Relaxed point defects in In8AsP7 (Pm)

Each is one defect in a periodic cell, named by the atoms that it adds and removes. Nearby atoms may have rearranged, and its site needn't be the most stable one. Unless it was free, the lattice is the bulk crystal's, which may come from another functional.

One interstitial H atom (As4HIn32P28, charge +1), loosely relaxed in r2SCAN+rVV10:
65
Lattice="7.2228 -8.3375 -0.0002 7.2228 8.3375 -0.0002 -0.0005 0 13.7069" pbc="T T T"
In 10.814 -2.065 0.014
In 3.629 2.116 0.022
In 10.853 2.079 0.014
H 3.356 -1.899 1.524
As 7.204 -8.312 2.565
As 7.208 -4.159 2.562
P 10.816 -2.065 2.569
As 7.213 0.051 2.558
P 3.584 2.103 2.58
P 10.815 2.1 2.57
As 7.182 4.201 2.561
P 3.538 -2.041 2.9
In 5.947 -6.231 3.49
In 9.66 -4.14 3.46
In 6.029 -2.048 3.476
In 9.66 0.012 3.46
In 5.94 2.117 3.494
In 9.588 4.105 3.511
In 5.949 6.292 3.499
In 2.367 0.123 3.591
P 5.988 -6.226 6.033
P 9.619 -4.138 6.007
P 5.99 -2.056 6.032
P 9.617 0.022 6.006
P 5.991 2.112 6.032
P 5.987 6.282 6.04
P 2.385 0.05 6.112
P 9.61 4.186 6.053
In 7.214 -4.144 6.845
In 7.212 0.032 6.85
In 3.591 -2.06 6.901
In 10.807 -2.057 6.876
In 14.403 0.032 6.882
In 3.599 2.145 6.896
In 10.812 2.097 6.875
In 7.195 4.197 6.865
P 7.235 -4.17 9.402
P 10.812 -2.063 9.425
P 7.23 0.049 9.406
P 14.409 0.025 9.429
P 3.606 2.132 9.435
P 10.827 2.087 9.419
P 7.19 4.202 9.417
P 3.603 -2.065 9.474
In 6.067 -2.062 10.197
In 2.373 0.066 10.221
In 9.594 4.148 10.223
In 5.998 -6.222 10.267
In 9.626 -4.137 10.295
In 9.627 0.018 10.282
In 6.004 2.112 10.264
In 5.986 6.281 10.269
P 6.008 -6.239 12.821
P 6.104 -2.062 12.773
P 9.632 0.018 12.84
P 2.385 0.075 12.8
P 6.004 2.118 12.817
P 9.6 4.116 12.803
P 5.983 6.278 12.821
P 9.637 -4.156 12.851
In 3.636 -2.08 13.04
In 7.229 -4.182 13.656
In 14.425 0.004 13.652
In 7.226 0.066 13.651
In 7.19 4.214 13.652

One interstitial H atom (As4HIn32P28, charge -1), relaxed in r2SCAN+rVV10:
65
Lattice="7.2228 -8.3375 -0.0002 7.2228 8.3375 -0.0002 -0.0005 0 13.7069" pbc="T T T"
In 3.641 -2.09 0.017
In 0.017 -0.019 0.012
In 7.238 0.009 0.006
In 10.862 2.079 0.02
P 10.766 -2.038 2.508
P 3.542 2.031 2.515
As 7.363 4.16 2.469
As 7.268 -4.177 2.589
P 3.672 -2.079 2.575
As 7.151 0.167 2.619
P 10.896 2.07 2.578
As 7.15 8.148 2.625
In 6.058 -6.316 3.444
In 6.055 -2.036 3.445
In 2.397 -0.044 3.425
In 9.62 0.036 3.424
In 9.766 4.165 3.446
In 9.766 -4.169 3.463
In 5.824 2.368 3.572
In 5.814 5.943 3.582
H 4.92 4.173 4.236
P 6.041 -6.254 6.011
P 9.643 -4.17 6.021
P 6.041 -2.09 6.011
P 2.455 0.011 5.994
P 9.677 -0.018 5.994
P 9.666 4.165 6.006
P 6.067 2.055 6.089
P 6.071 6.281 6.096
In 7.238 -4.171 6.86
In 3.64 -2.077 6.855
In 10.874 -2.102 6.872
In 0.059 0.034 6.87
In 7.28 -0.035 6.865
In 3.649 2.099 6.867
In 10.862 2.073 6.854
In 7.25 4.168 6.875
P 7.233 -4.169 9.426
P 3.64 -2.077 9.414
P 10.845 -2.083 9.43
P 0.031 0.013 9.428
P 7.255 -0.007 9.424
P 3.621 2.081 9.426
P 10.863 2.074 9.414
P 7.265 4.169 9.436
In 6.038 -6.255 10.291
In 9.643 -4.169 10.276
In 6.039 -2.079 10.285
In 2.429 -0.007 10.293
In 9.651 0.008 10.292
In 6.034 2.082 10.251
In 9.683 4.168 10.268
In 6.037 6.259 10.251
P 6.04 -6.268 12.845
P 9.647 -4.175 12.825
P 6.039 -2.078 12.839
P 2.422 -0.023 12.843
P 9.644 0.009 12.843
P 6.025 2.072 12.8
P 9.689 4.162 12.816
P 6.027 6.255 12.8
In 7.256 4.164 13.581
In 7.239 -4.171 13.682
In 10.849 -2.085 13.675
In 3.625 2.073 13.68

One interstitial H atom (As8HIn64P56, atomic moments summing to 0.5 μB), relaxed in r2SCAN+rVV10:
129
Lattice="-0.0005 8.3375 13.7069 0.0005 8.3375 -13.7069 -14.4455 8.3375 0.0005" pbc="T T T"
H -10.792 14.585 -12.036
As -7.229 12.523 -11.17
As -14.439 16.671 -11.17
P -3.617 10.425 -11.149
P -10.835 14.596 -10.53
In -4.781 12.506 -10.263
In -1.251 10.417 -10.249
In -8.358 14.599 -10.1
In -12.052 16.774 -10.146
P -1.211 6.255 -7.671
P -4.807 8.34 -7.714
P -8.439 10.438 -7.694
P -1.221 10.418 -7.698
P -4.813 12.505 -7.706
P -12.064 12.47 -7.61
P -8.391 14.594 -7.573
P -12.064 16.713 -7.612
In -7.218 8.352 -6.881
In -10.846 14.592 -6.862
In -0.029 4.162 -6.808
In -3.622 6.255 -6.842
In -0.029 8.349 -6.809
In -10.831 10.401 -6.816
In -3.62 10.425 -6.843
In -7.2 12.488 -6.806
In -3.622 14.592 -6.844
P -0.001 4.171 -4.259
P -3.615 6.255 -4.289
P -0.002 8.339 -4.259
P -7.2 8.362 -4.328
P -10.819 10.433 -4.281
P -3.614 10.426 -4.29
P -7.209 12.5 -4.256
P -0.014 12.51 -4.325
P -10.839 14.592 -4.296
P -3.621 14.593 -4.292
P -7.209 16.687 -4.257
P -10.821 18.752 -4.284
In -8.434 14.594 -3.456
In -1.21 14.595 -3.47
In -12.053 20.822 -3.493
In -1.217 6.256 -3.431
In -4.808 8.341 -3.435
In -8.422 10.415 -3.437
In -1.21 10.432 -3.447
In -12.028 12.512 -3.43
In -4.801 12.508 -3.42
In -12.029 16.674 -3.431
In -4.801 16.679 -3.42
In -8.423 18.773 -3.438
P -8.375 6.256 -1.003
P -12.066 20.794 -0.954
P -1.223 2.082 -0.893
P -4.806 4.168 -0.877
P -1.224 6.254 -0.882
P -4.806 8.342 -0.877
P -12.062 8.38 -0.947
P -8.441 10.418 -0.885
P -1.224 10.427 -0.894
P -12.029 12.508 -0.87
P -4.806 12.508 -0.865
P -8.442 14.594 -0.898
P -1.223 14.592 -0.911
P -12.03 16.672 -0.871
P -4.805 16.675 -0.866
P -8.442 18.768 -0.885
In -0.005 4.167 -0.077
In -7.227 8.329 -0.092
In -0.006 8.342 -0.078
In -7.229 12.51 -0.077
In -0.005 12.512 -0.093
In -7.228 16.678 -0.077
In -3.614 2.088 -0.003
In -3.62 6.255 -0.002
In -10.842 10.414 -0.016
In -3.614 10.423 -0.003
In -10.835 14.591 -0.006
In -3.61 14.592 -0.002
In -10.843 18.765 -0.016
As 0.001 4.168 2.547
As -7.228 8.334 2.538
As -7.22 12.509 2.547
As -14.443 16.683 2.547
As -7.223 16.683 2.548
As -14.438 20.856 2.538
P -3.623 6.255 2.56
P -10.836 10.422 2.555
P -3.615 10.424 2.558
P -10.834 14.594 2.557
P -3.603 14.593 2.562
P -10.837 18.767 2.555
In -4.78 8.344 3.444
In -11.995 12.511 3.44
In -4.77 12.511 3.442
In -11.994 16.678 3.441
In -4.772 16.677 3.441
In -1.252 6.258 3.454
In -8.469 10.421 3.464
In -1.248 10.434 3.458
In -8.469 14.595 3.467
In -1.241 14.595 3.485
In -8.468 18.775 3.464
In -12.051 20.754 3.564
P -1.223 6.255 6.002
P -4.812 8.342 6.002
P -8.439 10.413 6.012
P -1.221 10.429 6.009
P -12.037 12.509 5.997
P -4.807 12.507 5.994
P -8.437 14.594 6.017
P -12.036 16.675 5.997
In -0.01 4.17 6.827
In -0.009 8.34 6.829
In -7.218 12.499 6.826
In -7.2 8.363 6.901
In -10.831 10.444 6.888
In -3.619 10.423 6.864
In -10.845 14.592 6.861
P -0.011 8.341 9.384
P -3.614 10.422 9.417
P -7.2 12.487 9.38
P -10.837 14.592 9.413
In -8.388 14.593 10.168
In -12.051 16.7 10.22
In -1.21 10.418 10.261
In -4.807 12.509 10.272
In -10.827 14.583 13.389
In -0.005 8.335 13.614
In -7.228 12.522 13.614
